Relaxed crystal structures

Sr2Rh2Ga (C2/c), relaxed in r2SCAN:
{"group": "C2/c", "cell": {"a": 10.244, "b": 5.983, "c": 7.662, "beta": 102.15}, "sites": [["Sr", "8f", 0.1475, 0.1345, 0.143], ["Rh", "8f", 0.1329, 0.3618, 0.5099], ["Ga", "4e", 0, 0.5827, 0.25]]}

YRh4Ga3 (R-3m), relaxed in r2SCAN:
{"group": "R-3m", "cell": {"a": 4.352, "c": 22.068}, "sites": [["Y", "3a", 0, 0, 0], ["Rh", "6c", 0, 0, 0.1303], ["Rh", "6c", 0, 0, 0.3886], ["Ga", "3b", 0, 0, 0.5], ["Ga", "6c", 0, 0, 0.2479]]}

YRh4Ga3 (P4/mmm), relaxed in r2SCAN:
{"group": "P4/mmm", "cell": {"a": 3.033, "c": 13.071}, "sites": [["Y", "1a", 0, 0, 0], ["Rh", "2h", 0.5, 0.5, 0.1598], ["Ga", "2g", 0, 0, 0.2652], ["Rh", "2h", 0.5, 0.5, 0.3873], ["Ga", "1b", 0, 0, 0.5]]}
